Relaxed point defects in Cs2AgTlCl6 (Fm-3m)

Each is one defect in a periodic cell, named by the atoms that it adds and removes. Nearby atoms may have rearranged, and its site needn't be the most stable one. Unless it was free, the lattice is the bulk crystal's, which may come from another functional.

One Cl vacancy (Ag5Cl29Cs10Tl5), relaxed in r2SCAN+rVV10:
49
Lattice="0 -10.5126 0 10.5126 5.2563 5.2563 -5.2563 -5.2563 10.5126" pbc="T T T"
Cl 0.197 -10.513 2.561
Cl -0.037 -5.256 2.625
Cl 5.212 -5.256 2.639
Cl 5.023 0 2.603
Cs 2.592 -7.771 2.744
Cs 2.592 -2.741 2.744
Tl 0.037 -10.513 5.232
Ag 10.479 -5.256 5.25
Ag 5.269 0 5.238
Cl 7.895 0 5.196
Cl -0.014 -7.886 5.257
Cl 5.242 -7.887 5.252
Ag -0.041 -5.256 5.285
Tl 5.222 -5.256 5.276
Cl 7.844 -5.256 5.256
Cl -0.014 -2.627 5.257
Cl 5.242 -2.626 5.252
Cl 2.647 0 5.306
Cl 2.57 -5.256 5.356
Cs -2.662 -13.029 7.758
Cs -2.662 -7.997 7.758
Cs 7.883 -2.623 7.85
Cs 7.883 2.623 7.85
Cl -0.013 -10.513 7.888
Cs 2.612 -7.914 7.897
Cl -0.268 -5.256 7.931
Cl 5.229 -5.256 7.897
Cs 2.612 -2.599 7.897
Cl 5.231 0 7.877
Cl 7.916 -5.256 10.393
Cl -5.125 -13.189 10.502
Tl -5.238 -10.513 10.506
Cl -2.624 -10.513 10.507
Ag -0.019 -10.513 10.516
Cl -0.221 -7.855 10.519
Cl 5.213 -7.89 10.516
Cl -5.125 -7.837 10.502
Tl 0.089 -5.256 10.522
Cl 2.654 -5.256 10.526
Ag 5.3 -5.256 10.506
Cl -0.221 -2.658 10.519
Cl 5.213 -2.623 10.516
Tl 5.248 0 10.515
Cl 7.873 0 10.461
Cl 2.593 -10.513 10.588
Cl 5.242 -5.256 13.12
Cs 2.631 -7.915 13.173
Cs 2.631 -2.598 13.173
Cl 5.406 0 13.189
